Relaxed structures from a DFT study of these cases:
- solid Cu(C7H11N2)(C6H12) (C7H11N2 has SMILES CC([NH-])=CC1=NCCC1, C6H12 has SMILES C=CC(C)(C)C); molecular crystal, 4 formula units per primitive cell
- gaseous Cu(C7H11N2)(C6H12) (C7H11N2 has SMILES CC([NH-])=CC1=NCCC1, C6H12 has SMILES C=CC(C)(C)C); 4 formula units per primitive cell

They can include metastable forms, forms that only their symmetry keeps from distorting, and reference structures, such as a clean host or a free molecule. Many lattices were held, and may come from another functional.

The crystal (Cu(C7H11N2)(C6H12)), relaxed in rev-vdW-DF2 with the lattice free:
{"group": "P2_12_12_1", "cell": {"a": 5.513, "b": 12.524, "c": 19.257}, "sites": [["C", "4a", 0.0199, 0.4271, 0.5665], ["C", "4a", 0.0416, 0.8218, 0.5803], ["C", "4a", 0.0426, 0.3679, 0.8496], ["C", "4a", 0.0725, 0.3186, 0.2101], ["C", "4a", 0.0825, 0.345, 0.281], ["C", "4a", 0.1002, 0.9244, 0.1916], ["C", "4a", 0.1247, 0.0159, 0.8976], ["C", "4a", 0.1556, 0.8556, 0.9744], ["C", "4a", 0.1652, 0.3599, 0.6179], ["C", "4a", 0.2025, 0.4775, 0.5156], ["C", "4a", 0.2099, 0.2267, 0.0978], ["C", "4a", 0.2303, 0.2488, 0.1751], ["C", "4a", 0.2426, 0.6021, 0.1812], ["Cu", "4a", 0.0204, 0.8023, 0.8005], ["H", "4a", 0.0035, 0.9536, 0.6556], ["H", "4a", 0.007, 0.071, 0.8683], ["H", "4a", 0.0317, 0.9647, 0.1446], ["H", "4a", 0.0503, 0.8824, 0.5391], ["H", "4a", 0.0594, 0.7865, 0.9969], ["H", "4a", 0.0614, 0.1689, 0.0886], ["H", "4a", 0.067, 0.8578, 0.3211], ["H", "4a", 0.0843, 0.2585, 0.9368], ["H", "4a", 0.0848, 0.6409, 0.2048], ["H", "4a", 0.1084, 0.5292, 0.4776], ["H", "4a", 0.146, 0.9855, 0.2305], ["H", "4a", 0.164, 0.4738, 0.044], ["H", "4a", 0.1658, 0.2989, 0.0677], ["H", "4a", 0.1967, 0.5843, 0.9866], ["H", "4a", 0.1992, 0.1743, 0.4403], ["H", "4a", 0.2188, 0.4791, 0.6992], ["H", "4a", 0.2216, 0.3307, 0.3745], ["H", "4a", 0.224, 0.0634, 0.9367], ["H", "4a", 0.2292, 0.1172, 0.6778], ["H", "4a", 0.2396, 0.3606, 0.8411], ["H", "4a", 0.2407, 0.0183, 0.3614], ["H", "4a", 0.2408, 0.9004, 0.0174], ["H", "4a", 0.2424, 0.7087, 0.0939], ["N", "4a", 0.0874, 0.8055, 0.7033], ["N", "4a", 0.2404, 0.3012, 0.3252]]}

A free molecule (13 C, 1 Cu, 23 H and 2 N atoms), relaxed in rev-vdW-DF2:
39
pbc="F F F"
H -1.983 3.399 -1.286
H 0.252 0.156 -2.43
H -1.003 1.643 -4.044
H 0.485 2.428 -3.47
H -1.072 3.292 -3.372
H 2.292 -4.2 -0.457
H 2.433 -3.727 1.256
H 3.792 -3.435 0.132
H 2.21 -0.643 -1.784
H 2.041 -2.354 -2.272
H 3.607 -1.743 -1.679
H 3.811 -0.952 0.723
H 2.526 -1.262 1.908
H 2.302 -0.001 0.664
H -2.068 3.642 1.726
H -3.551 3.382 0.784
H -1.217 1.053 2.987
H -2.369 -0.218 2.522
H -4.115 1.379 2.04
H -3.299 2.276 3.346
H -1.093 -2.449 1.327
H 0.37 -1.65 2.122
H 0.147 -2.76 -0.774
C -1.582 2.436 -0.969
C -0.811 1.719 -1.895
C -1.903 2.014 0.333
N -0.259 0.532 -1.63
N -1.534 0.87 0.901
C -0.593 2.311 -3.269
C 2.693 -3.435 0.227
C 2.515 -1.673 -1.546
C 2.719 -1.004 0.855
C -2.721 2.865 1.287
C -2.035 0.803 2.282
C -3.163 1.845 2.344
C 2.121 -2.04 -0.107
C -0.124 -1.957 1.195
C 0.602 -2.134 0.007
Cu -0.421 -0.406 0.014

A free molecule (13 C, 1 Cu, 23 H and 2 N atoms), relaxed in rev-vdW-DF2:
39
pbc="F F F"
H -2.429 3.313 0.491
H 0.914 1.354 1.837
H 0.31 3.726 2.482
H -0.688 2.541 3.353
H -1.466 3.885 2.475
H 3.889 -2.747 0.664
H 2.721 -3.728 -0.257
H 2.877 -3.946 1.511
H 1.257 -0.73 2.513
H 3.018 -0.872 2.239
H 2.137 -2.171 3.084
H 0.384 -3.512 1.834
H 0.212 -3.388 0.071
H -0.379 -2.067 1.116
H -3.948 1.611 -1.49
H -3.263 3.179 -1.966
H -2.181 -0.599 -2.506
H -0.804 0.12 -3.369
H -1.989 2.183 -3.78
H -3.384 1.074 -3.813
H 1.694 -0.783 -2.348
H 0.567 -2.071 -1.654
H 2.827 -0.526 -0.181
C -1.71 2.523 0.272
C -0.689 2.298 1.207
C -1.882 1.828 -0.937
N 0.248 1.359 1.062
N -1.107 0.851 -1.399
C -0.638 3.164 2.445
C 2.887 -3.203 0.696
C 2.069 -1.432 2.269
C 0.424 -2.811 0.985
C -3.039 2.106 -1.88
C -1.63 0.347 -2.678
C -2.565 1.455 -3.187
C 1.799 -2.132 0.927
C 1.265 -1.252 -1.457
C 1.905 -1.124 -0.214
Cu 0.389 0.177 -0.419
